Relaxed surfaces of Ir3Si (I4/mcm)

Miller indices refer to the conventional cell with roughly a = 5.2 Å, c = 8.0 Å. A slab's termination, or an adsorbate's site, needn't be the most stable one. Unless it was free, the lattice is the bulk crystal's, which may come from another functional.

A (101) slab (18 Ir and 6 Si atoms), relaxed in PBEsol:
24
Lattice="5.2216 0 0 -2.6108 4.7649 0 0 0 25.8056" pbc="T T F"
Ir 4.283 0.983 7.299
Si 0.172 3.095 7.381
Ir 2.591 3.048 7.517
Ir 1.627 0.474 7.688
Ir 0.975 4.291 9.368
Ir 0.026 1.72 9.625
Si 2.568 1.691 9.588
Ir -1.629 3.888 9.905
Ir 1.658 2.818 11.525
Ir 2.602 0.245 11.808
Si 0.007 0.253 11.801
Ir -0.958 2.436 12.087
Ir 0.958 1.372 13.719
Si -0.007 3.555 14.005
Ir 2.619 3.563 13.997
Ir 3.563 0.99 14.281
Ir -0.982 4.685 15.901
Ir -0.026 2.088 16.181
Si 2.653 2.117 16.218
Ir 1.636 4.282 16.437
Ir -1.627 3.334 18.118
Ir 2.631 0.76 18.289
Si -0.172 0.713 18.425
Ir 0.939 2.824 18.506

A (112) slab (24 Ir and 8 Si atoms), relaxed in PBEsol:
32
Lattice="5.4333 0 0 0 7.3844 0 0 0 25.1547" pbc="T T F"
Si 2.62 1.846 7.595
Ir 5.29 5.538 7.831
Ir 1.549 3.717 8.524
Ir 1.549 7.36 8.524
Ir 4.312 0.446 8.581
Ir 4.312 3.246 8.581
Ir 3.228 5.538 9.455
Si 0.419 1.846 9.703
Si 0.115 5.538 10.105
Ir 2.722 1.846 10.303
Ir 4.415 3.717 11.243
Ir 1.701 4.158 11.231
Ir 1.701 6.919 11.231
Ir 4.415 7.359 11.243
Ir 0.68 1.846 12.134
Si 3.223 5.538 12.465
Si 3.041 1.846 12.69
Ir 0.15 5.538 13.02
Ir 1.849 0.025 13.912
Ir 4.562 0.466 13.923
Ir 4.562 3.227 13.923
Ir 1.849 3.667 13.912
Ir 3.541 5.538 14.851
Si 0.715 1.846 15.05
Si 0.411 5.538 15.452
Ir 3.035 1.846 15.699
Ir 4.714 0.024 16.631
Ir 4.714 3.668 16.631
Ir 1.951 4.138 16.574
Ir 1.951 6.939 16.574
Ir 0.974 1.846 17.324
Si 3.643 5.538 17.56

A (001) slab (18 Ir and 6 Si atoms), relaxed in PBEsol with the first 8 atoms held:
24
Lattice="5.2216 0 0 0 5.2216 0 0 0 24.2849" pbc="T T F"
Ir 0 0 11.146
Si 2.611 0 11.146
Si 0 2.611 11.146
Ir 2.611 2.611 11.146
Ir 1.643 0.967 13.139
Ir 4.254 1.643 13.139
Ir 0.967 3.578 13.139
Ir 3.578 4.254 13.139
Ir 0 0 7.197
Si 2.611 0 7.173
Si 0 2.611 7.173
Ir 2.611 2.611 7.197
Ir 3.59 0.979 9.167
Ir 0.979 1.632 9.167
Ir 4.243 3.59 9.167
Ir 1.632 4.243 9.167
Ir 0 0 15.122
Si 2.611 0 15.108
Si 0 2.611 15.108
Ir 2.611 2.611 15.122
Ir 3.553 0.942 17.042
Ir 0.942 1.669 17.042
Ir 4.279 3.553 17.042
Ir 1.669 4.279 17.042

A (103) slab (30 Ir and 10 Si atoms), relaxed in PBEsol:
40
Lattice="5.2216 0 0 -2.6108 8.7883 0 0 0 25.2838" pbc="T T F"
Ir 4.364 1.489 7.444
Si 2.386 5.648 7.392
Ir -0.091 5.437 7.547
Ir 1.782 1.025 7.734
Si 0.557 3.257 8.193
Ir 0.952 7.876 8.166
Ir 2.96 3.477 8.292
Ir -1.667 7.383 8.548
Ir 0.005 0.889 9.738
Ir 1.655 5.661 9.662
Si 2.783 0.771 9.789
Ir -0.966 5.072 9.99
Ir 0.992 3.265 10.602
Si 2.713 7.456 10.814
Ir -0.009 7.41 10.873
Ir 3.586 2.702 10.951
Ir 1.65 0.961 11.911
Si 0.074 4.952 12.12
Ir 2.607 5.002 12.107
Ir 4.26 0.368 12.221
Ir -1.649 7.382 13.063
Ir 0.004 2.748 13.177
Si 2.537 2.798 13.164
Ir 0.961 6.789 13.373
Ir -0.976 5.048 14.333
Ir 2.62 0.34 14.41
Si 5.119 0.294 14.47
Ir 1.619 4.486 14.682
Ir 3.576 2.678 15.294
Ir 2.606 6.861 15.546
Si -0.172 6.979 15.495
Ir 0.956 2.089 15.622
Ir 4.277 0.368 16.736
Ir -0.349 4.273 16.992
Si 2.053 4.493 17.091
Ir -0.952 8.663 17.118
Ir 0.828 6.726 17.549
Ir 2.702 2.313 17.737
Ir -1.753 6.261 17.839
Si 0.225 2.102 17.892
